Relaxed structures from a DFT study of F on O's site in Al2O3 (R-3c)

They can include metastable forms, forms that only their symmetry keeps from distorting, and reference structures, such as a clean host or a free molecule. Many lattices were held, and may come from another functional. Learned potentials proposed many of the starting structures, and made any amorphous part.

A supercell with the defect (152 Al, 1 F and 227 O atoms, charge -1), relaxed in r2SCAN:
380
Lattice="4.7596 8.2438 12.9963 -4.7596 8.2438 -12.9963 -11.8989 6.8698 8.6642" pbc="T T T"
Al -4.693 8.173 -11.023
Al -7.119 9.602 -10.589
O -5.483 9.513 -9.725
Al -9.516 10.992 -8.907
Al -4.829 8.216 -8.449
O -3.837 6.891 -7.6
O -6.444 8.127 -7.576
O -6.235 11.006 -7.572
O -4.09 9.74 -7.535
Al -7.144 9.622 -6.736
Al -2.341 6.861 -6.329
Al -9.523 10.994 -6.256
Al -4.763 10.984 -6.252
O -3.305 5.502 -5.419
O -5.491 6.761 -5.416
O -7.876 8.353 -5.412
O -3.108 8.351 -5.409
O -5.696 9.619 -5.401
O -7.876 10.882 -5.411
O -3.111 10.886 -5.412
O -10.252 12.478 -5.412
O -5.489 12.478 -5.413
O -12.822 13.742 -5.411
Al -2.378 4.131 -4.581
Al -4.749 8.243 -4.582
Al -11.904 12.367 -4.563
Al -7.14 12.365 -4.573
Al -2.38 12.362 -4.576
Al -4.752 5.498 -4.101
Al -7.139 9.615 -4.089
Al -2.378 9.615 -4.102
Al -14.289 13.744 -4.088
Al -9.522 13.74 -4.088
Al -4.759 13.739 -4.092
O -11.176 11.107 -3.251
O -1.653 13.628 -3.254
O -13.538 15.255 -3.252
O -1.652 2.855 -3.244
O -1.653 5.379 -3.241
O -4.033 6.98 -3.245
O -6.219 8.242 -3.246
O -1.457 8.243 -3.242
O -8.793 9.508 -3.247
O -4.031 9.507 -3.247
O -6.412 11.104 -3.247
O -1.657 11.105 -3.244
O -13.368 12.371 -3.245
O -8.6 12.367 -3.247
O -3.841 12.367 -3.248
O -11.174 13.633 -3.244
O -6.41 13.629 -3.249
Al -7.137 6.87 -2.408
Al -2.38 6.869 -2.412
Al -9.53 10.996 -2.406
Al -4.759 10.991 -2.409
Al -11.877 15.137 -2.403
Al -7.137 15.113 -2.406
Al -2.378 4.121 -1.927
Al -4.759 8.243 -1.93
Al -11.924 12.388 -1.907
Al -7.14 12.365 -1.925
Al -2.383 12.364 -1.929
O -12.47 16.463 -1.18
O -0.72 1.482 -1.077
O -0.728 4.008 -1.081
O -3.109 5.606 -1.081
O -5.681 6.87 -1.081
O -0.922 6.868 -1.081
O -7.869 8.133 -1.082
O -3.11 8.131 -1.081
O -10.251 9.729 -1.083
O -5.491 9.728 -1.083
O -0.73 9.725 -1.082
O -12.821 10.996 -1.085
O -8.065 10.992 -1.083
O -3.304 10.991 -1.082
O -0.731 12.245 -1.095
O -10.259 12.256 -1.083
O -5.491 12.254 -1.083
O -7.864 13.849 -1.081
O -3.113 13.85 -1.087
O -12.686 13.897 -1.09
O -10.423 15.097 -1.088
O -5.68 15.114 -1.082
O -0.93 15.106 -1.099
O -7.864 16.377 -1.082
Al -14.53 13.907 -0.57
F -14.524 15.819 -0.491
Al -4.758 5.496 -0.241
Al -7.141 9.619 -0.242
Al -2.382 9.616 -0.242
Al -9.519 13.738 -0.239
Al -4.756 13.74 -0.242
Al -7.137 6.871 0.24
Al -2.38 6.869 0.239
Al -9.523 10.991 0.242
Al -4.761 10.99 0.238
Al -0.005 10.982 0.237
Al -7.139 15.114 0.241
Al 0.007 2.744 0.254
Al -11.923 15.103 0.262
Al -2.369 15.114 0.251
O -1.644 2.637 1.087
O -4.03 4.233 1.085
O -6.217 5.496 1.083
O -1.463 5.497 1.086
O -4.031 6.758 1.084
O -6.41 8.354 1.084
O -1.653 8.353 1.084
O -8.596 9.616 1.082
O -3.842 9.615 1.082
O -11.164 10.872 1.087
O -6.411 10.879 1.082
O -1.658 10.872 1.08
O -13.533 12.436 1.135
O -8.784 12.472 1.079
O -4.04 12.472 1.08
O -10.963 13.729 1.078
O -6.219 13.739 1.083
O -1.479 13.711 1.064
O -8.784 15.002 1.086
O -4.03 15.001 1.085
O -11.156 16.609 1.081
O -6.407 16.599 1.082
O -1.629 16.598 1.09
O -13.354 17.863 1.074
O -8.59 17.865 1.084
O -13.42 14.998 1.264
Al -2.378 4.117 1.929
Al -9.52 8.245 1.925
Al -4.76 8.244 1.925
Al 0 8.246 1.925
Al -11.904 12.362 1.927
Al -7.142 12.363 1.924
Al -2.394 12.356 1.925
Al -14.283 16.469 1.912
Al -9.519 16.487 1.924
Al -4.757 16.489 1.926
Al -4.758 5.496 2.406
Al -0.006 5.503 2.409
Al -11.9 9.618 2.408
Al -7.14 9.617 2.406
Al -2.379 9.615 2.407
Al -9.524 13.736 2.405
Al -4.772 13.736 2.403
Al -0.035 13.73 2.397
Al -11.903 17.854 2.407
Al -7.141 17.861 2.406
O -3.108 2.855 3.246
O -5.681 4.123 3.249
O -7.867 5.386 3.248
O -5.489 6.98 3.25
O -8.06 8.242 3.249
O -3.303 8.242 3.25
O -10.245 9.501 3.25
O -5.49 9.505 3.249
O -7.868 11.1 3.249
O -3.116 11.091 3.249
O -0.938 12.348 3.246
O -10.43 12.358 3.249
O -5.689 12.362 3.248
O -7.87 13.627 3.249
O -0.878 15.147 3.228
O -10.248 15.224 3.25
O -5.496 15.224 3.248
O -8.061 16.488 3.249
O -10.244 17.752 3.249
O -7.867 19.348 3.247
O -12.627 19.351 3.245
O -0.923 4.126 3.252
O -3.111 5.385 3.252
O -0.732 6.984 3.251
O -0.73 9.505 3.25
O -12.615 11.082 3.272
O -12.612 13.6 3.287
O -3.147 13.599 3.258
O -12.811 16.517 3.291
O -3.323 16.493 3.253
O -5.496 17.755 3.25
Al 0.012 2.753 4.101
Al -7.14 6.869 4.092
Al -2.38 6.87 4.093
Al -9.52 10.99 4.09
Al -4.762 10.991 4.09
Al 0.011 10.995 4.088
Al -11.908 15.109 4.084
Al -7.144 15.113 4.089
Al -2.443 15.087 4.095
Al -9.519 19.235 4.089
Al -2.381 4.122 4.574
Al -9.521 8.243 4.572
Al -4.759 8.244 4.573
Al -0.001 8.247 4.574
Al -11.9 12.366 4.573
Al -7.141 12.366 4.57
Al -2.379 12.358 4.575
Al -9.525 16.486 4.572
Al -4.77 16.495 4.572
Al -11.901 20.608 4.571
O -4.035 4.013 5.414
O 0.732 4.022 5.412
O -6.411 5.607 5.415
O -1.653 5.611 5.416
O -8.598 6.868 5.416
O -3.839 6.87 5.416
O 0.92 6.876 5.419
O -11.17 8.132 5.416
O -6.41 8.132 5.414
O -1.653 8.133 5.415
O -8.789 9.728 5.413
O -4.031 9.727 5.416
O 0.727 9.729 5.417
O -10.973 10.991 5.42
O -6.218 10.992 5.411
O -1.46 10.988 5.417
O -4.034 12.25 5.419
O -8.788 12.254 5.415
O 0.724 12.255 5.412
O -11.165 13.849 5.424
O -6.413 13.85 5.415
O -1.666 13.84 5.432
O -8.597 15.114 5.414
O -3.858 15.11 5.415
O -11.166 16.374 5.421
O -6.414 16.378 5.416
O -8.789 17.972 5.414
O -4.038 17.976 5.417
O -10.978 19.233 5.409
O -6.22 19.237 5.416
O -8.787 20.497 5.41
Al 0.009 13.751 6.249
Al -4.761 5.496 6.259
Al 0.001 5.496 6.256
Al -11.9 9.619 6.26
Al -7.138 9.62 6.252
Al -2.379 9.618 6.258
Al -9.519 13.74 6.255
Al -4.765 13.736 6.26
Al -11.902 17.858 6.252
Al -7.141 17.863 6.259
Al -7.14 6.869 6.74
Al -2.379 6.869 6.739
Al 2.378 6.871 6.74
Al -9.518 10.994 6.737
Al -4.757 10.994 6.737
Al 0.001 10.998 6.736
Al -11.898 15.111 6.735
Al -7.141 15.116 6.737
Al -2.381 15.113 6.741
Al -9.518 19.23 6.735
O -3.302 5.495 7.581
O 1.457 5.498 7.583
O -10.248 6.757 7.58
O -5.487 6.757 7.578
O -0.73 6.76 7.582
O -7.866 8.36 7.577
O -3.107 8.355 7.58
O 1.651 8.356 7.582
O -10.438 9.619 7.579
O -5.676 9.621 7.574
O -0.921 9.618 7.582
O -7.861 10.887 7.573
O -3.108 10.881 7.582
O 1.651 10.881 7.581
O -10.244 12.478 7.582
O -5.489 12.478 7.581
O -0.729 12.476 7.584
O -8.06 13.743 7.578
O -3.306 13.741 7.585
O -10.246 15.003 7.582
O -5.492 15.003 7.583
O -7.868 16.599 7.581
O -10.44 17.858 7.576
O -5.683 17.862 7.582
O -7.869 19.125 7.581
O -10.243 20.713 7.562
Al -9.52 8.244 8.407
Al -4.754 8.244 8.422
Al 0.001 8.245 8.424
Al -11.899 12.365 8.422
Al -7.139 12.372 8.421
Al -2.376 12.368 8.422
Al -9.52 16.49 8.423
Al -4.762 16.488 8.424
Al -11.901 20.593 8.403
Al -7.12 9.629 8.893
Al -2.375 9.619 8.905
Al 2.381 9.621 8.904
Al -9.523 13.75 8.899
Al -4.757 13.741 8.906
Al -7.141 17.865 8.907
O -4.024 6.979 9.744
O 0.729 6.982 9.747
O -6.189 8.249 9.717
O -1.456 8.244 9.748
O 3.301 8.245 9.747
O -4.02 9.51 9.745
O 0.73 9.507 9.747
O -8.776 9.565 9.719
O -11.172 11.122 9.737
O -6.401 11.111 9.744
O -1.647 11.104 9.747
O -8.59 12.386 9.74
O -3.834 12.368 9.747
O 0.922 12.365 9.747
O -11.173 13.635 9.743
O -6.406 13.634 9.747
O -1.648 13.63 9.746
O -8.789 15.227 9.747
O -4.031 15.225 9.749
O -10.978 16.482 9.743
O -6.218 16.489 9.746
O -8.79 17.749 9.744
O -11.18 19.322 9.735
O -11.206 21.818 9.672
O -10.944 8.258 9.77
Al 2.38 6.868 10.592
Al -4.749 10.993 10.59
Al 0.004 10.993 10.589
Al -9.525 11.052 10.588
Al -7.14 15.118 10.59
Al -9.536 19.224 10.593
Al -9.423 8.387 11.011
Al -4.757 8.244 11.074
Al 0.004 8.244 11.073
Al -7.127 12.376 11.072
Al -2.373 12.369 11.069
Al -9.519 16.487 11.073
Al -4.759 16.491 11.072
O 1.652 8.134 11.917
O -5.453 9.749 11.913
O -0.726 9.729 11.913
O -10.252 9.83 11.877
O -8.048 11.019 11.915
O -3.287 11 11.915
O 1.462 10.99 11.917
O -10.246 12.297 11.906
O -5.479 12.263 11.912
O -0.725 12.255 11.914
O -7.863 13.859 11.914
O -3.106 13.853 11.913
O -10.442 15.118 11.914
O -5.678 15.116 11.913
O -7.866 16.377 11.912
O -10.245 17.956 11.912
O -10.274 20.441 11.895
Al -7.106 9.637 12.753
Al -2.375 9.619 12.755
Al 2.39 9.613 12.763
Al -4.756 13.744 12.755
Al -9.517 13.754 12.758
Al -7.148 17.868 12.758
Al -9.513 11.001 13.231
Al -4.747 10.997 13.237
Al 0.007 10.99 13.237
Al -7.137 15.117 13.237
Al -9.506 19.283 13.252
O 0.927 9.616 14.079
O -6.401 10.889 14.077
O -1.645 10.882 14.079
O -8.79 12.484 14.08
O -4.026 12.481 14.08
O -6.216 13.741 14.079
O -8.79 15.005 14.078
O -4.029 15.003 14.079
O -6.408 16.595 14.08
O -8.596 17.859 14.076
Al -7.139 12.366 14.921
Al -2.377 12.365 14.921
Al -9.519 16.494 14.918
Al -4.759 13.74 15.403
O -5.68 12.367 16.245
O -7.868 13.63 16.245
O -5.487 15.223 16.247
O -8.061 16.484 16.245
Al -7.14 15.113 17.088
Al -2.379 12.365 17.568
O -6.41 13.85 18.408
Al -4.76 13.733 19.253
Al -7.143 15.11 19.736

A supercell with the defect (152 Al, 1 F and 227 O atoms, charge +1), relaxed in r2SCAN:
380
Lattice="4.7596 8.2438 12.9963 -4.7596 8.2438 -12.9963 -11.8989 6.8698 8.6642" pbc="T T T"
Al -4.759 8.244 -11.071
Al -7.14 9.617 -10.586
O -5.489 9.507 -9.747
Al -9.52 10.991 -8.905
Al -4.76 8.244 -8.422
O -3.837 6.867 -7.582
O -6.41 8.132 -7.581
O -4.03 9.73 -7.582
O -6.216 10.994 -7.58
Al -7.14 9.618 -6.739
Al -2.379 6.873 -6.259
Al -9.52 10.991 -6.257
Al -4.759 10.987 -6.258
O -3.301 5.489 -5.42
O -5.487 6.754 -5.415
O -7.868 8.355 -5.415
O -3.109 8.354 -5.415
O -5.681 9.618 -5.415
O -7.868 10.881 -5.415
O -3.109 10.881 -5.415
O -10.248 12.477 -5.415
O -5.487 12.481 -5.415
O -12.822 13.74 -5.416
Al -2.38 4.14 -4.573
Al -4.76 8.244 -4.573
Al -11.899 12.365 -4.574
Al -7.144 12.364 -4.573
Al -2.378 12.358 -4.569
Al -4.761 5.498 -4.091
Al -7.14 9.617 -4.091
Al -2.379 9.616 -4.09
Al -14.278 13.739 -4.091
Al -9.522 13.738 -4.091
Al -4.764 13.725 -4.09
O -1.652 5.39 -3.25
O -4.03 6.979 -3.25
O -6.409 11.105 -3.251
O -13.358 12.366 -3.251
O -3.837 12.366 -3.251
O -1.655 13.632 -3.253
O -13.551 15.225 -3.25
O -1.631 2.891 -3.233
O -6.217 8.244 -3.25
O -1.457 8.245 -3.249
O -8.791 9.506 -3.249
O -4.03 9.506 -3.249
O -11.17 11.103 -3.249
O -1.651 11.105 -3.25
O -8.597 12.366 -3.249
O -11.171 13.628 -3.249
O -6.411 13.633 -3.249
Al -7.139 6.871 -2.408
Al -2.38 6.875 -2.407
Al -9.519 10.992 -2.409
Al -4.76 10.99 -2.406
Al -11.9 15.113 -2.407
Al -7.154 15.104 -2.394
Al -2.376 4.134 -1.914
Al -4.76 8.244 -1.924
Al -11.897 12.368 -1.928
Al -7.139 12.362 -1.924
Al -2.379 12.363 -1.922
Al -14.278 16.486 -1.925
O -0.732 1.484 -1.09
O -0.726 4.012 -1.077
O -3.111 5.608 -1.083
O -5.682 6.869 -1.084
O -0.922 6.87 -1.083
O -7.869 8.132 -1.082
O -3.109 8.133 -1.082
O -10.247 9.727 -1.082
O -5.488 9.729 -1.083
O -0.729 9.729 -1.082
O -12.821 10.995 -1.088
O -8.061 10.991 -1.083
O -3.302 10.993 -1.083
O -10.248 12.253 -1.082
O -5.488 12.254 -1.084
O -0.73 12.256 -1.083
O -7.868 13.85 -1.082
O -12.629 13.851 -1.083
O -3.112 13.855 -1.088
O -15.201 15.114 -1.083
O -10.442 15.113 -1.082
O -5.682 15.11 -1.08
O -0.925 15.118 -1.091
O -12.628 16.376 -1.083
O -7.87 16.375 -1.08
Al -4.762 5.498 -0.239
Al -7.139 9.617 -0.241
Al -2.38 9.618 -0.241
Al -14.278 13.746 -0.242
Al -9.52 13.739 -0.24
Al -4.761 13.735 -0.236
Al 0 2.75 0.248
Al -7.139 6.871 0.241
Al -2.38 6.871 0.242
Al -9.515 10.994 0.241
Al -4.76 10.99 0.242
Al -0.001 10.992 0.241
Al -11.898 15.114 0.241
Al -7.142 15.113 0.249
Al -2.38 15.113 0.246
O -1.652 2.637 1.081
O -4.029 4.233 1.081
O -6.218 5.495 1.082
O -1.458 5.496 1.084
O -4.031 6.758 1.083
O -6.411 8.355 1.083
O -1.65 8.355 1.086
O -8.599 9.617 1.084
O -3.837 9.618 1.083
O -11.166 10.882 1.085
O -6.411 10.88 1.083
O -1.65 10.88 1.085
O -13.548 12.479 1.082
O -8.79 12.478 1.083
O -4.03 12.477 1.082
O -10.977 13.74 1.083
O -6.218 13.739 1.083
O -1.458 13.739 1.081
O -13.55 15.003 1.083
O -8.791 15.002 1.084
O -4.031 15.003 1.081
O -11.17 16.598 1.083
O -6.409 16.599 1.081
O -1.651 16.599 1.081
O -13.356 17.86 1.083
O -8.596 17.862 1.083
Al -2.381 4.122 1.926
Al -9.515 8.243 1.925
Al -4.76 8.244 1.924
Al -0.001 8.244 1.92
Al -11.897 12.371 1.923
Al -7.139 12.365 1.925
Al -2.381 12.365 1.925
Al -14.279 16.487 1.925
Al -9.519 16.487 1.926
Al -4.76 16.488 1.928
Al -4.761 5.496 2.408
Al -0.004 5.493 2.403
Al -11.882 9.627 2.407
Al -7.138 9.618 2.407
Al -2.38 9.618 2.408
Al -9.518 13.74 2.408
Al -4.76 13.74 2.41
Al -0.001 13.741 2.405
Al -11.898 17.855 2.407
Al -7.139 17.861 2.409
O -3.109 2.86 3.249
O -5.681 4.122 3.249
O -0.922 4.122 3.25
O -7.869 5.386 3.249
O -3.108 5.385 3.25
O -5.488 6.981 3.25
O -8.065 8.243 3.249
O -5.488 9.506 3.249
O -12.633 11.093 3.249
O -7.869 11.102 3.249
O -10.444 12.363 3.249
O -5.681 12.365 3.249
O -12.628 13.625 3.25
O -7.868 13.628 3.249
O -3.107 13.628 3.249
O -10.248 15.225 3.249
O -5.488 15.225 3.249
O -0.729 15.225 3.249
O -8.061 16.488 3.249
O -3.301 16.488 3.248
O -10.249 17.751 3.249
O -5.488 17.75 3.248
O -12.629 19.348 3.245
O -7.869 19.348 3.248
O -0.724 6.98 3.254
O -3.3 8.244 3.251
O -10.253 9.503 3.255
O -0.724 9.506 3.257
O -3.106 11.102 3.252
O -0.92 12.366 3.252
O -12.822 16.487 3.25
Al -0.003 2.747 4.09
Al -7.139 6.87 4.091
Al -2.382 6.869 4.088
Al -9.516 10.994 4.093
Al -4.761 10.992 4.09
Al -0.001 10.996 4.087
Al -11.898 15.114 4.091
Al -7.14 15.114 4.091
Al -2.38 15.114 4.091
Al -9.517 19.234 4.092
Al -2.383 4.121 4.572
Al -9.52 8.242 4.575
Al -4.762 8.244 4.572
Al -0.001 8.237 4.57
Al -11.896 12.369 4.576
Al -7.138 12.367 4.573
Al -2.38 12.365 4.574
Al -9.519 16.487 4.574
Al -4.76 16.487 4.575
Al -11.902 20.602 4.576
O -4.031 4.011 5.415
O 0.733 4.013 5.414
O -6.412 5.608 5.415
O -1.652 5.609 5.416
O -8.602 6.869 5.414
O -3.837 6.871 5.416
O 0.933 6.863 5.424
O -11.187 8.133 5.407
O -6.412 8.132 5.414
O -1.646 8.131 5.418
O -8.793 9.728 5.415
O -4.03 9.728 5.416
O 0.751 9.702 5.443
O -10.976 10.994 5.416
O -6.217 10.992 5.415
O -1.447 10.982 5.419
O 0.738 12.241 5.423
O -8.789 12.254 5.415
O -4.028 12.252 5.417
O -1.649 13.847 5.415
O -11.169 13.852 5.415
O -6.41 13.851 5.415
O -8.597 15.113 5.415
O -3.836 15.113 5.415
O -11.17 16.376 5.415
O -6.41 16.376 5.415
O -8.791 17.974 5.415
O -4.031 17.973 5.415
O -10.979 19.235 5.414
O -6.218 19.236 5.415
O -8.793 20.499 5.413
Al -4.763 5.494 6.257
Al -0.011 5.486 6.255
Al -11.879 9.627 6.274
Al -7.139 9.617 6.256
Al -2.385 9.612 6.254
Al -9.518 13.741 6.256
Al -4.76 13.74 6.256
Al -0.001 13.738 6.255
Al -11.898 17.86 6.258
Al -7.139 17.861 6.256
Al 2.421 6.761 6.655
Al -7.14 6.87 6.74
Al -2.389 6.868 6.735
Al -9.514 10.996 6.74
Al -4.761 10.993 6.738
Al -0.004 10.983 6.743
Al -11.898 15.114 6.739
Al -7.139 15.114 6.739
Al -2.38 15.114 6.739
Al -9.518 19.235 6.739
O -3.302 5.496 7.582
O 1.463 5.497 7.575
O -10.249 6.76 7.578
O -5.489 6.758 7.581
O -0.731 6.764 7.587
F 1.587 8.245 7.581
O -7.868 8.355 7.581
O -3.107 8.356 7.586
O -10.44 9.618 7.581
O -5.679 9.618 7.582
O -0.911 9.6 7.59
O 1.66 10.821 7.589
O -7.867 10.88 7.582
O -3.103 10.878 7.581
O -10.247 12.477 7.582
O -5.487 12.476 7.582
O -0.723 12.468 7.583
O -8.061 13.739 7.582
O -3.3 13.739 7.581
O -10.248 15.002 7.582
O -5.488 15.002 7.582
O -7.868 16.599 7.582
O -10.441 17.862 7.582
O -5.681 17.861 7.582
O -7.869 19.124 7.581
O -10.25 20.723 7.578
Al -9.517 8.243 8.424
Al -4.766 8.24 8.424
Al -11.897 12.369 8.423
Al -7.139 12.366 8.421
Al -2.379 12.371 8.423
Al -9.519 16.488 8.419
Al -4.759 16.487 8.422
Al -11.898 20.61 8.421
Al -0.115 8.225 8.507
Al -7.139 9.618 8.905
Al -2.408 9.635 8.908
Al -9.518 13.74 8.902
Al -4.76 13.74 8.905
Al -7.138 17.862 8.903
Al 2.418 9.696 8.982
O -4.033 6.981 9.747
O 0.717 6.988 9.736
O -10.979 8.244 9.746
O -6.219 8.243 9.747
O 3.268 8.249 9.718
O -8.79 9.505 9.746
O -4.038 9.508 9.749
O 0.738 9.492 9.72
O -11.169 11.103 9.747
O -6.411 11.103 9.747
O -1.648 11.1 9.746
O -8.597 12.367 9.748
O -3.836 12.364 9.747
O 0.928 12.356 9.736
O -11.169 13.629 9.749
O -6.41 13.628 9.749
O -1.649 13.626 9.747
O -4.031 15.224 9.748
O -10.977 16.488 9.749
O -6.219 16.488 9.75
O -8.79 17.75 9.749
O -11.17 19.347 9.748
O -11.171 21.873 9.745
O -1.482 8.254 9.769
O -8.79 15.225 9.75
Al 2.374 6.866 10.592
Al -9.517 10.99 10.582
Al -4.762 10.993 10.591
Al -0.003 10.994 10.592
Al -7.137 15.114 10.585
Al -9.518 19.238 10.581
Al -4.763 8.244 11.074
Al -0.001 8.238 11.111
Al -7.137 12.363 11.067
Al -2.381 12.367 11.073
Al -9.518 16.491 11.064
Al -4.758 16.487 11.07
O 1.652 8.135 11.911
O -10.248 9.729 11.912
O -5.489 9.729 11.913
O -0.726 9.729 11.91
O -8.061 10.989 11.91
O -3.3 10.991 11.912
O 1.461 10.988 11.902
O -10.25 12.252 11.91
O -5.489 12.254 11.914
O -0.727 12.253 11.911
O -7.869 13.854 11.916
O -3.109 13.851 11.914
O -10.44 15.116 11.915
O -5.684 15.114 11.916
O -7.874 16.376 11.925
O -10.247 17.97 11.92
O -10.249 20.499 11.914
Al -9.524 13.736 12.715
Al -7.131 17.871 12.744
Al -7.137 9.615 12.754
Al -2.383 9.617 12.759
Al 2.382 9.62 12.763
Al -4.757 13.738 12.753
Al -9.519 10.975 13.224
Al -4.756 10.989 13.236
Al 0 10.994 13.242
Al -7.134 15.112 13.235
Al -9.52 19.258 13.22
O 0.922 9.618 14.076
O -6.405 10.875 14.077
O -1.651 10.88 14.077
O -8.769 12.462 14.056
O -4.033 12.477 14.079
O -6.221 13.74 14.08
O -8.807 15.002 14.105
O -4.033 15.002 14.079
O -6.421 16.599 14.089
O -8.579 17.895 14.063
Al -9.469 16.56 14.843
Al -7.11 12.35 14.918
Al -2.379 12.365 14.922
Al -4.755 13.742 15.403
O -5.686 12.369 16.246
O -7.888 13.629 16.236
O -5.497 15.225 16.244
O -8.115 16.464 16.238
Al -7.144 15.105 17.082
Al -2.38 12.366 17.57
O -6.424 13.855 18.406
Al -4.76 13.739 19.253
Al -7.136 15.114 19.739
